Relaxed structures from a DFT study of interstitial H near the interface of Al2O3 on Al0.25Ga0.75N(0001)

They can include metastable forms and reference structures, such as a clean host or a free molecule. Learned potentials proposed many of the starting structures, and made any amorphous part.

A periodic cell (Al71Ga56H5N75O79, charge +1), relaxed in r2SCAN:
286
Lattice="11.4785 0 0 -0.4415 11.47 0 -0.3357 -0.4538 23.5157" pbc="T T T"
N 3.488 0.884 0.023
N 5.573 3.174 0.037
N 2.527 3.997 0.133
N 10.943 4.793 0.124
N 7.837 5.491 0.066
N 0.8 10.088 0.065
N 0.353 1.681 0.203
N 8.717 2.397 0.155
N 4.707 6.285 0.211
N 6.916 8.589 0.193
N 6.532 0.16 0.321
N 1.731 7.077 0.283
N 10.035 7.843 0.333
N 3.944 9.323 0.264
N 9.112 10.918 0.343
Al 5.172 1.455 0.733
Ga 2.176 2.176 0.731
Ga 7.343 3.716 0.692
Ga 10.469 3.002 0.756
Ga 4.32 4.458 0.776
Ga 1.215 5.251 0.813
Ga 9.562 5.998 0.816
Ga 6.535 6.758 0.787
Ga 2.562 10.62 0.767
Ga 10.955 11.337 0.815
Al 8.279 0.717 0.886
Al 3.481 7.567 0.853
Ga 0.351 8.349 0.856
Ga 8.661 9.089 0.908
Al 5.662 9.833 0.868
N 5.163 1.389 2.675
N 2.146 2.163 2.705
N 10.507 2.965 2.708
N 7.388 3.721 2.691
N 4.309 4.483 2.733
N 6.515 6.792 2.74
N 3.39 7.553 2.739
N 2.545 10.664 2.726
N 8.232 0.68 2.764
N 1.231 5.297 2.763
N 9.602 6.008 2.768
N 0.386 8.301 2.797
N 8.716 9.086 2.821
N 5.653 9.888 2.753
N 10.943 11.367 2.756
Al 6.495 0.181 3.342
Al 3.436 0.927 3.339
Ga 5.631 3.187 3.325
Ga 2.54 3.969 3.346
Ga 3.862 9.358 3.349
Ga 0.358 1.695 3.355
Ga 8.726 2.471 3.355
Ga 10.941 4.741 3.381
Ga 7.823 5.496 3.361
Ga 4.746 6.276 3.354
Al 1.674 7.038 3.375
Ga 10.06 7.801 3.381
Ga 6.945 8.572 3.406
Ga 0.801 10.11 3.397
Ga 9.154 10.887 3.391
N 6.513 0.177 5.242
N 3.398 0.889 5.259
N 0.306 1.718 5.316
N 8.776 2.472 5.316
N 5.638 3.205 5.286
N 2.537 3.967 5.301
N 10.919 4.699 5.342
N 7.802 5.536 5.316
N 4.791 6.305 5.312
N 1.658 7.025 5.273
N 10.024 7.83 5.333
N 3.833 9.379 5.303
N 0.818 10.119 5.346
N 9.162 10.833 5.345
N 6.983 8.552 5.356
Ga 11.378 -0.087 5.949
Ga 8.278 0.677 5.921
Ga 5.168 1.422 5.905
Ga 2.092 2.183 5.943
Al 10.496 2.953 5.946
Ga 7.408 3.726 5.918
Ga 4.314 4.498 5.888
Ga 1.214 5.245 5.945
Ga 9.597 6.018 5.917
Al 6.524 6.799 5.91
Ga 3.423 7.568 5.904
Ga 0.337 8.315 5.923
Al 8.726 9.079 5.926
Ga 5.632 9.862 5.9
Al 2.545 10.624 5.921
N 4.266 4.486 7.833
N 6.528 6.803 7.803
N 8.746 9.092 7.827
N 5.591 9.872 7.846
N 2.563 10.595 7.831
N -0.07 -0.055 7.909
N 8.281 0.703 7.883
N 5.151 1.437 7.865
N 2.055 2.216 7.932
N 10.491 2.899 7.86
N 7.431 3.693 7.877
N 1.245 5.214 7.925
N 9.608 6.003 7.863
N 3.43 7.606 7.859
N 0.337 8.299 7.873
Ga 5.622 3.23 8.44
Ga 4.756 6.286 8.407
Ga 6.956 8.617 8.439
Al 3.873 9.359 8.43
Ga 6.503 0.183 8.493
Ga 3.389 0.911 8.508
Al 0.32 1.682 8.531
Al 8.742 2.444 8.464
Al 2.568 3.963 8.473
Ga 10.899 4.713 8.499
Ga 7.832 5.517 8.468
Ga 1.672 7.043 8.486
Ga 10.046 7.783 8.494
Ga 0.783 10.081 8.495
Ga 9.185 10.881 8.491
N 4.767 6.264 10.339
N 3.889 9.384 10.321
N 8.768 2.466 10.353
N 5.593 3.264 10.384
N 2.649 3.972 10.386
N 7.798 5.533 10.424
N 10.045 7.75 10.447
N 6.93 8.705 10.382
N 9.21 10.882 10.443
N 6.465 0.202 10.456
N 3.356 0.856 10.527
N 0.291 1.675 10.484
N 10.868 4.695 10.476
N 1.69 7.026 10.467
N 0.823 10.026 10.463
Ga 7.395 3.711 10.922
Ga 1.228 5.197 10.878
Ga 3.499 7.579 10.929
Ga 5.135 1.5 11.015
Ga 2.063 2.229 11.047
Al 10.451 2.93 11.04
Al 4.373 4.552 10.992
Ga 6.499 6.872 10.956
Ga 8.741 9.107 10.989
Al 5.595 9.921 11.013
Al 2.551 10.526 10.958
Ga 8.279 0.683 11.066
Ga 0.32 8.239 11.113
Ga -0.065 -0.185 11.161
Ga 9.528 6.003 11.169
H 8.307 0.689 12.603
O 1.159 5.015 12.71
O 6.557 7.386 12.723
O 4.765 1.984 12.847
O 7.327 3.369 12.764
O 4.717 4.774 12.766
O 3.825 7.572 12.772
O 9.055 8.962 12.818
O 5.314 10.012 12.769
O 2.609 10.253 12.798
O 10.403 2.988 12.868
O 1.849 2.464 12.961
O 8.977 6.121 13.006
O 0.242 7.891 13.034
H 2.646 9.287 12.966
O -0.244 10.736 12.984
Al 8.127 7.655 13.545
Al 5.686 3.378 13.639
Al 8.769 2.867 13.742
Al 0.501 3.598 13.666
Al 5.319 8.371 13.712
Al 3.987 6.096 13.773
Al 0.83 6.385 13.778
Al 3.306 2.157 13.915
Al 4.134 10.843 13.929
Al 10.538 9.155 13.951
Al 1.004 11.138 14.242
O 3.075 0.491 14.541
O 8.698 1.304 14.636
O -0.372 5.354 14.581
O 2.41 6.193 14.633
O 4.125 3.473 14.835
Al 9.325 5.718 14.79
O 6.96 8.594 14.757
O 5.087 6.83 14.905
O 4.234 9.362 14.897
O 5.532 0.465 14.972
O 9.607 7.621 14.979
O 0.425 0.804 15.133
O 6.675 2.924 15.114
O 9.016 3.968 15.052
O 0.728 9.61 15.125
O 9.477 10.21 15.114
Al 10.143 0.46 15.312
O 0.844 3.358 15.401
Al 7.097 1.136 15.494
O 7.511 5.87 15.518
Al 8.013 9.554 15.851
Al 6.504 7.254 16.01
Al 7.5 4.159 16.192
Al -0.12 4.764 16.329
Al 2.368 6.356 16.407
O 7.312 11.036 16.441
Al 4.737 0.778 16.575
Al 0.534 1.963 16.595
Al 4.346 3.852 16.567
Al 4.04 9.043 16.59
O 2.533 8.104 16.73
O 10.288 1.316 16.819
O 9.744 5.707 16.809
O 0.736 6.188 16.832
Al 0.986 9.08 16.783
Al 9.648 7.485 16.916
O 7.986 8.177 16.976
O 3.842 2.221 17.117
O 6.298 1.403 17.162
O 5.92 4.423 17.221
O 5.319 7.955 17.232
O 3.256 5.095 17.262
O 10.796 8.796 17.304
O 4.008 10.673 17.354
O -0.193 3.441 17.565
O 8.494 3.724 17.675
Al 7.273 0.272 18.011
O 1.536 1.325 17.987
Al 9.62 2.421 18.006
O 1.578 9.801 18.35
Al 9.071 5.273 18.567
O 8.534 1.148 18.741
Al 3.26 2.231 18.821
O 9.719 7.132 18.865
Al 5.883 4.542 19.05
Al 5.074 7.579 18.955
Al 10.279 9.22 18.984
Al 1.544 -0.089 19.099
O 5.937 10.705 19.125
O 2.11 3.599 19.194
Al 2.926 5.224 19.248
O 8.683 10.039 19.191
O -0.614 10.929 19.187
O 4.641 5.915 19.283
O 1.684 6.563 19.344
O 3.753 8.735 19.27
Al 4.121 10.567 19.284
Al 0.292 3.407 19.357
O 3.417 0.521 19.472
O 10.613 2.081 19.507
O 4.78 3.183 19.513
O 10.636 4.864 19.491
Al 1.952 8.367 19.529
Al 9.9 0.419 19.611
O 7.517 5.132 19.573
Al -0.187 6.587 19.705
Al 7.133 9.579 19.741
O 6.505 7.996 19.813
O 0.125 8.434 19.95
O 1.594 -0.351 21.019
O 6.708 1.985 21.216
O 0.555 3.568 21.224
O 3.042 5.04 21.172
O 3.99 10.527 21.212
O 9.317 0.529 21.321
O 2.051 8.582 21.348
O 3.394 2.205 21.424
Al 5.221 2.845 21.424
O 5.782 4.67 21.413
O 8.93 3.764 21.469
Al 7.582 5.041 21.516
O 10.815 6.294 21.465
O 7.249 9.661 21.506
Al 3.178 0.378 21.571
O 8.017 6.835 21.61
O 4.819 7.55 21.596
O 10.02 9.196 21.615
Al 0.476 9.515 21.635
Al 10.584 4.472 21.734
Al 8.326 2.035 21.777
Al 2.239 3.563 21.774
Al 6.623 7.981 21.771
Al 4.463 5.805 21.865
Al 3.668 8.911 21.921
Al 9.622 7.46 22.025
Al 8.751 10.393 22.045
H 0.009 1.202 22.697
H 6.225 -0.311 22.811
H 1.359 6.643 22.777

A periodic cell (Al71Ga56H5N75O79, charge -1), relaxed in r2SCAN:
286
Lattice="11.4785 0 0 -0.4415 11.47 0 -0.3357 -0.4538 23.5157" pbc="T T T"
N 3.491 0.888 0.013
N 5.577 3.18 0.038
N 2.529 4.001 0.12
N 10.949 4.797 0.109
N 7.845 5.496 0.069
N 0.799 10.094 0.059
N 0.354 1.685 0.193
N 8.723 2.4 0.151
N 4.711 6.292 0.203
N 6.92 8.594 0.184
N 6.535 0.166 0.312
N 1.735 7.083 0.274
N 10.04 7.845 0.324
N 3.948 9.331 0.254
N 9.11 10.923 0.327
Al 5.173 1.46 0.728
Ga 2.18 2.181 0.722
Ga 10.475 3.01 0.749
Ga 7.349 3.721 0.692
Ga 4.32 4.467 0.769
Ga 1.219 5.255 0.804
Ga 9.572 6.001 0.811
Ga 6.539 6.764 0.783
Al 3.486 7.574 0.844
Ga 0.354 8.354 0.849
Ga 2.564 10.626 0.758
Ga 10.953 11.342 0.804
Al 8.281 0.721 0.881
Ga 8.666 9.092 0.899
Al 5.665 9.838 0.86
N 5.169 1.396 2.668
N 2.151 2.17 2.693
N 10.511 2.973 2.7
N 7.394 3.729 2.688
N 4.314 4.49 2.724
N 6.521 6.799 2.735
N 3.396 7.559 2.728
N 5.661 9.895 2.744
N 2.55 10.671 2.715
N 10.944 11.375 2.745
N 8.235 0.686 2.756
N 1.236 5.304 2.753
N 9.609 6.015 2.761
N 0.392 8.307 2.787
N 8.722 9.092 2.811
Al 6.499 0.187 3.342
Al 3.441 0.935 3.334
Ga 5.635 3.195 3.328
Ga 2.546 3.976 3.345
Ga 3.868 9.365 3.345
Ga 0.363 1.703 3.352
Ga 8.732 2.477 3.357
Ga 10.946 4.749 3.383
Ga 7.83 5.504 3.365
Ga 4.75 6.283 3.355
Al 1.681 7.045 3.373
Ga 10.066 7.808 3.383
Ga 6.951 8.58 3.41
Ga 0.805 10.118 3.393
Ga 9.157 10.893 3.392
N 6.518 0.184 5.238
N 3.406 0.899 5.245
N 0.312 1.731 5.303
N 8.782 2.479 5.312
N 5.644 3.215 5.283
N 2.546 3.974 5.293
N 10.923 4.709 5.337
N 7.812 5.547 5.316
N 4.797 6.313 5.306
N 1.665 7.033 5.263
N 10.034 7.84 5.326
N 3.843 9.387 5.288
N 0.824 10.131 5.332
N 9.164 10.839 5.338
N 6.992 8.56 5.355
Ga 11.382 -0.074 5.949
Ga 8.281 0.683 5.931
Ga 5.171 1.43 5.915
Ga 7.414 3.736 5.928
Ga 4.319 4.509 5.903
Ga 1.223 5.251 5.949
Ga 9.607 6.033 5.935
Al 6.528 6.806 5.92
Ga 3.43 7.58 5.915
Ga 0.348 8.326 5.933
Al 8.739 9.085 5.94
Ga 5.637 9.87 5.915
Al 2.554 10.634 5.917
Ga 2.101 2.189 5.953
Al 10.503 2.962 5.95
N 4.271 4.499 7.84
N 6.533 6.809 7.803
N 8.768 9.097 7.832
N 2.577 10.606 7.801
N -0.073 -0.032 7.889
N 8.283 0.713 7.884
N 5.156 1.445 7.862
N 2.063 2.219 7.926
N 10.495 2.911 7.856
N 7.439 3.706 7.877
N 1.253 5.211 7.91
N 9.624 6.026 7.874
N 3.436 7.624 7.852
N 0.358 8.318 7.866
N 5.601 9.877 7.852
Ga 4.751 6.311 8.444
Ga 6.501 0.193 8.511
Ga 3.393 0.896 8.547
Al 0.329 1.694 8.541
Al 8.748 2.454 8.47
Ga 5.626 3.236 8.455
Al 2.574 3.962 8.488
Ga 10.91 4.724 8.511
Ga 7.845 5.533 8.484
Ga 1.682 7.044 8.498
Ga 10.09 7.805 8.549
Ga 6.975 8.618 8.45
Al 3.866 9.379 8.463
Ga 0.804 10.115 8.5
Ga 9.195 10.889 8.502
N 3.904 9.422 10.329
N 8.774 2.474 10.353
N 5.604 3.268 10.389
N 2.656 3.959 10.398
N 7.823 5.547 10.43
N 4.75 6.299 10.355
N 1.692 6.973 10.432
N 6.965 8.694 10.381
N 0.804 10.123 10.408
N 9.202 10.895 10.448
N 6.467 0.209 10.473
N 3.362 0.836 10.51
N 0.297 1.702 10.488
N 10.871 4.695 10.48
N 10.133 7.785 10.492
Ga 7.406 3.725 10.927
Ga 1.234 5.183 10.889
Ga 5.101 1.499 11.041
Al 10.456 2.938 11.047
Al 4.382 4.574 10.988
Ga 6.491 6.868 10.966
Ga 3.428 7.659 11.042
Ga 8.785 9.101 11.005
Al 5.609 9.9 10.972
Ga 8.277 0.69 11.067
Ga 2.096 2.196 11.067
Ga -0.063 -0.167 11.153
Ga 9.567 6.042 11.179
Ga 0.518 8.331 11.23
Al 2.509 10.448 11.207
H 2.111 8.857 12.013
H 8.323 0.715 12.602
O 4.757 4.748 12.75
O 1.146 4.984 12.73
O 6.628 7.321 12.74
O 5.357 9.868 12.721
O 7.348 3.369 12.766
O 3.945 7.408 12.804
O 9.059 8.981 12.843
O 4.747 2.03 12.873
O 10.41 2.969 12.88
O 1.876 2.421 12.996
O 9.015 6.098 13.019
O -0.203 10.715 12.968
O 2.641 10.967 12.986
O 0.149 7.837 13.123
Al 5.699 3.393 13.625
Al 8.179 7.642 13.564
Al 8.771 2.842 13.749
Al 0.526 3.541 13.672
Al 5.339 8.242 13.699
Al 3.997 5.981 13.835
Al 0.817 6.358 13.803
Al 4.22 10.701 13.817
Al 10.586 9.211 13.927
Al 3.324 2.17 14
Al 1.598 -0.262 14.201
O 8.668 1.279 14.642
O -0.375 5.347 14.632
O 2.397 6.16 14.668
O 5.509 0.394 14.832
Al 9.324 5.69 14.803
O 6.961 8.54 14.773
O 4.129 3.582 14.85
O 4.258 9.28 14.862
O 0.397 0.831 15.026
O 5.107 6.729 14.958
O 9.558 7.582 15.016
O 3.029 0.802 15.122
O 6.658 2.909 15.106
O 9.019 3.935 15.069
O 0.774 9.705 15.144
O 9.482 10.187 15.126
Al 10.146 0.444 15.268
Al 7.016 1.084 15.442
O 0.865 3.358 15.414
O 7.526 5.833 15.559
Al 8.005 9.528 15.846
Al 6.51 7.218 16.029
Al 7.493 4.123 16.197
Al -0.114 4.734 16.345
Al 4.468 0.772 16.37
Al 2.348 6.355 16.432
O 7.258 10.999 16.408
Al 0.56 1.92 16.543
Al 4.349 3.886 16.593
Al 4.029 9.028 16.551
O 2.509 8.105 16.743
O 10.313 1.262 16.798
Al 0.995 9.137 16.778
O 9.748 5.683 16.851
O 0.743 6.123 16.92
Al 9.639 7.467 16.912
O 6.135 1.328 17.049
O 7.982 8.174 17.011
O 3.832 2.304 17.176
O 5.306 7.95 17.234
O 5.929 4.426 17.252
O 3.273 5.136 17.313
O 10.815 8.768 17.303
O 3.94 10.658 17.301
O -0.215 3.399 17.559
O 8.482 3.689 17.684
Al 7.155 0.279 17.931
O 1.5 1.322 17.996
Al 9.609 2.374 17.956
O 1.572 9.814 18.377
Al 9.079 5.238 18.565
O 8.478 1.097 18.656
Al 3.294 2.252 18.848
O 9.726 7.127 18.885
Al 5.062 7.581 18.951
Al 10.272 9.194 18.977
Al 1.514 -0.077 19.103
Al 5.893 4.548 19.067
O 5.895 10.696 19.09
O 2.107 3.594 19.224
Al 2.92 5.229 19.246
O 8.678 10.015 19.213
Al 4.077 10.569 19.21
O -0.637 10.913 19.188
Al 0.277 3.35 19.336
O 4.648 5.919 19.328
O 3.739 8.729 19.278
O 1.687 6.568 19.377
O 3.4 0.532 19.477
O 10.549 2.054 19.492
O 10.643 4.837 19.511
Al 1.943 8.371 19.532
Al 9.84 0.381 19.564
O 4.802 3.192 19.561
O 7.53 5.125 19.586
Al -0.179 6.574 19.695
Al 7.103 9.593 19.718
O 6.494 8 19.811
O 0.12 8.432 19.961
O 1.577 -0.338 21.023
O 6.709 1.984 21.229
O 0.541 3.513 21.223
O 3.035 5.041 21.182
O 3.981 10.533 21.194
O 9.286 0.521 21.293
O 3.397 2.204 21.428
Al 5.227 2.851 21.435
O 5.793 4.679 21.433
O 2.045 8.594 21.353
Al 3.179 0.377 21.549
O 8.928 3.762 21.474
Al 7.588 5.046 21.521
O 10.82 6.288 21.462
O 7.224 9.673 21.492
O 8.016 6.842 21.609
O 4.817 7.559 21.602
O 10.012 9.195 21.621
Al 0.467 9.521 21.626
Al 10.589 4.462 21.704
Al 8.33 2.033 21.771
Al 2.232 3.555 21.755
Al 4.464 5.812 21.85
Al 6.619 7.989 21.757
Al 3.668 8.924 21.905
Al 9.627 7.457 22.014
Al 8.736 10.39 22.025
H 0.013 1.21 22.686
H 6.226 -0.305 22.802
H 1.364 6.649 22.768

A periodic cell (Al71Ga56H5N75O79, net moment 1 μB), relaxed in r2SCAN:
286
Lattice="11.4785 0 0 -0.4415 11.47 0 -0.3357 -0.4538 23.5157" pbc="T T T"
N 3.485 0.887 0.017
N 5.572 3.18 0.04
N 2.524 4.001 0.126
N 10.944 4.796 0.12
N 7.838 5.496 0.069
N 0.796 10.092 0.063
N 0.35 1.685 0.199
N 8.717 2.4 0.153
N 4.706 6.292 0.204
N 6.915 8.596 0.188
N 6.53 0.166 0.317
N 1.729 7.083 0.28
N 10.034 7.846 0.333
N 3.941 9.33 0.255
N 9.108 10.923 0.334
Al 5.168 1.46 0.729
Ga 2.176 2.18 0.726
Ga 7.343 3.721 0.69
Ga 10.469 3.007 0.753
Ga 4.317 4.467 0.77
Ga 1.215 5.256 0.809
Ga 9.564 6.002 0.815
Ga 6.533 6.765 0.783
Al 3.481 7.575 0.847
Ga 2.56 10.625 0.762
Ga 10.951 11.341 0.808
Al 8.277 0.722 0.883
Ga 0.349 8.355 0.855
Ga 8.66 9.095 0.905
Al 5.658 9.839 0.861
N 5.164 1.397 2.673
N 2.146 2.172 2.701
N 10.508 2.973 2.707
N 7.391 3.73 2.689
N 4.309 4.494 2.729
N 6.516 6.802 2.738
N 3.391 7.563 2.735
N 5.653 9.896 2.748
N 2.545 10.672 2.723
N 8.233 0.687 2.762
N 1.233 5.308 2.761
N 9.605 6.016 2.768
N 0.388 8.31 2.796
N 8.717 9.095 2.82
N 10.942 11.375 2.751
Al 6.495 0.188 3.342
Al 3.437 0.936 3.338
Ga 5.632 3.197 3.322
Ga 2.542 3.979 3.345
Ga 3.862 9.368 3.349
Ga 0.359 1.702 3.356
Ga 8.728 2.479 3.356
Ga 10.944 4.75 3.382
Ga 7.825 5.505 3.361
Ga 4.746 6.287 3.355
Al 1.676 7.049 3.378
Ga 10.062 7.81 3.385
Ga 6.944 8.583 3.408
Ga 0.802 10.119 3.398
Ga 9.157 10.896 3.394
N 6.517 0.184 5.243
N 3.401 0.902 5.256
N 0.309 1.728 5.314
N 8.78 2.482 5.315
N 5.641 3.219 5.281
N 2.54 3.982 5.298
N 10.924 4.711 5.342
N 7.807 5.549 5.314
N 4.792 6.32 5.312
N 1.662 7.041 5.275
N 10.031 7.843 5.335
N 3.835 9.393 5.301
N 0.822 10.133 5.345
N 9.168 10.844 5.347
N 6.985 8.567 5.359
Ga 8.281 0.686 5.927
Ga 5.172 1.435 5.904
Ga 2.095 2.198 5.947
Al 10.501 2.964 5.95
Ga 7.412 3.738 5.919
Ga 4.316 4.512 5.893
Ga 9.603 6.03 5.922
Al 6.527 6.811 5.912
Ga 3.426 7.587 5.918
Ga 0.344 8.332 5.938
Al 8.731 9.091 5.931
Ga 5.629 9.874 5.917
Al 2.548 10.638 5.927
Ga 11.386 -0.076 5.962
Ga 1.22 5.261 5.952
N 4.27 4.503 7.835
N 6.535 6.814 7.799
N 8.753 9.105 7.827
N 2.568 10.616 7.827
N -0.058 -0.042 7.92
N 8.285 0.714 7.886
N 5.16 1.453 7.855
N 2.058 2.239 7.926
N 10.498 2.913 7.861
N 7.44 3.706 7.872
N 1.252 5.235 7.926
N 9.619 6.018 7.865
N 3.434 7.632 7.87
N 0.347 8.324 7.886
N 5.585 9.883 7.866
Ga 5.629 3.243 8.44
Ga 4.759 6.308 8.416
Ga 6.963 8.625 8.442
Ga 6.502 0.2 8.504
Ga 3.395 0.932 8.513
Al 0.331 1.699 8.543
Al 8.75 2.456 8.466
Al 2.571 3.981 8.485
Ga 10.91 4.728 8.51
Ga 7.841 5.53 8.47
Ga 1.679 7.062 8.508
Ga 10.057 7.8 8.507
Al 3.856 9.387 8.474
Ga 0.808 10.104 8.536
Ga 9.194 10.892 8.499
N 4.771 6.289 10.336
N 8.78 2.475 10.351
N 5.608 3.277 10.377
N 2.653 3.998 10.397
N 7.815 5.542 10.419
N 6.941 8.705 10.377
N 3.857 9.426 10.372
N 9.216 10.893 10.446
N 6.462 0.214 10.468
N 3.366 0.905 10.485
N 0.305 1.695 10.493
N 10.883 4.706 10.482
N 1.697 7.046 10.478
N 10.062 7.766 10.454
N 0.852 10.058 10.501
Ga 7.409 3.722 10.922
Ga 1.238 5.224 10.912
Ga 5.124 1.523 11.032
Al 10.461 2.942 11.049
Al 4.388 4.57 10.984
Ga 6.508 6.871 10.961
Ga 3.497 7.607 10.978
Ga 8.751 9.116 11
Al 5.599 9.915 10.991
Ga 8.282 0.692 11.066
Ga 2.084 2.248 11.07
Ga 0.341 8.268 11.143
Al 2.554 10.613 11.113
Ga -0.058 -0.167 11.177
Ga 9.545 6.014 11.175
H 8.316 0.695 12.6
O 4.764 4.763 12.742
O 1.155 5.061 12.74
O 6.611 7.345 12.729
O 5.348 9.905 12.733
O 7.347 3.368 12.758
O 3.884 7.478 12.781
O 9.077 8.974 12.824
O 4.738 2.032 12.854
O 10.409 2.992 12.873
O 2.601 10.803 12.91
O 1.872 2.469 12.989
O 9.005 6.104 13.006
O 0.23 7.912 13.042
O -0.239 10.762 12.984
Al 5.703 3.389 13.629
Al 8.173 7.655 13.558
Al 0.507 3.622 13.675
Al 5.331 8.289 13.699
Al 8.773 2.85 13.751
Al 4.013 6.022 13.792
Al 4.178 10.73 13.828
Al 0.832 6.436 13.861
Al 10.597 9.23 13.926
Al 3.318 2.196 13.986
Al 1.593 -0.271 14.185
O 8.69 1.279 14.625
O -0.374 5.306 14.588
O 2.451 6.119 14.657
O 5.543 0.397 14.821
O 4.159 3.555 14.847
Al 9.323 5.694 14.793
O 6.964 8.563 14.759
O 5.114 6.769 14.919
O 4.243 9.302 14.867
O 3.089 0.726 15.001
O 9.554 7.581 14.989
O 0.43 0.819 15.056
O 6.687 2.91 15.095
O 9.03 3.942 15.072
O 0.766 9.706 15.118
O 9.485 10.19 15.119
Al 10.166 0.447 15.262
Al 7.044 1.086 15.439
O 0.862 3.347 15.408
O 7.526 5.839 15.558
H 0.49 7.144 15.702
Al 8.004 9.547 15.841
Al 6.512 7.234 16.016
Al 7.497 4.127 16.2
Al -0.141 4.686 16.314
Al 4.507 0.759 16.354
Al 2.422 6.341 16.407
O 7.272 11.015 16.413
Al 0.557 1.917 16.556
Al 4.365 3.858 16.593
Al 4.033 9.035 16.56
O 2.53 8.086 16.746
Al 0.986 9.094 16.74
O 10.309 1.271 16.793
O 9.783 5.696 16.825
O 0.798 6.054 16.896
Al 9.62 7.475 16.905
O 6.149 1.34 17.042
O 7.973 8.181 16.992
O 3.816 2.27 17.137
O 5.937 4.412 17.248
O 5.308 7.943 17.226
O 3.289 5.109 17.309
O 10.802 8.764 17.296
O 3.95 10.665 17.299
O -0.209 3.396 17.56
O 8.5 3.706 17.677
Al 7.16 0.291 17.938
O 1.515 1.318 17.992
Al 9.61 2.378 17.963
O 1.558 9.795 18.346
Al 9.082 5.249 18.568
O 8.481 1.108 18.663
Al 3.262 2.233 18.815
O 9.714 7.113 18.871
Al 5.062 7.582 18.949
Al 10.274 9.207 18.97
Al 1.52 -0.095 19.091
Al 5.886 4.545 19.07
O 5.899 10.704 19.091
O 2.098 3.59 19.213
O 8.678 10.018 19.209
Al 4.083 10.571 19.219
O -0.636 10.92 19.178
Al 0.273 3.36 19.346
Al 2.921 5.218 19.253
O 4.643 5.921 19.32
O 3.738 8.733 19.265
O 1.673 6.559 19.351
O 3.395 0.523 19.472
O 10.555 2.057 19.493
O 4.779 3.19 19.537
O 10.645 4.843 19.502
Al 1.938 8.367 19.517
Al 9.843 0.386 19.57
O 7.527 5.123 19.581
Al -0.193 6.576 19.712
Al 7.105 9.6 19.724
O 6.492 8.007 19.808
O 0.111 8.428 19.955
O 1.577 -0.351 21.016
O 6.704 1.988 21.221
O 0.538 3.523 21.227
O 3.03 5.039 21.179
O 3.978 10.529 21.195
O 9.286 0.522 21.296
O 2.041 8.581 21.343
O 3.392 2.201 21.431
Al 5.216 2.847 21.423
O 5.785 4.674 21.421
O 8.926 3.763 21.475
Al 7.582 5.045 21.518
O 10.807 6.286 21.469
O 7.225 9.675 21.496
Al 3.173 0.374 21.55
O 8.009 6.842 21.61
O 4.814 7.558 21.599
O 10.011 9.194 21.625
Al 0.466 9.514 21.629
Al 10.583 4.461 21.723
Al 8.324 2.033 21.771
Al 2.229 3.553 21.761
Al 6.615 7.992 21.758
Al 4.459 5.811 21.851
Al 3.661 8.92 21.905
Al 9.617 7.459 22.023
Al 8.737 10.392 22.032
H 0.009 1.209 22.693
H 6.222 -0.305 22.807
H 1.359 6.65 22.775
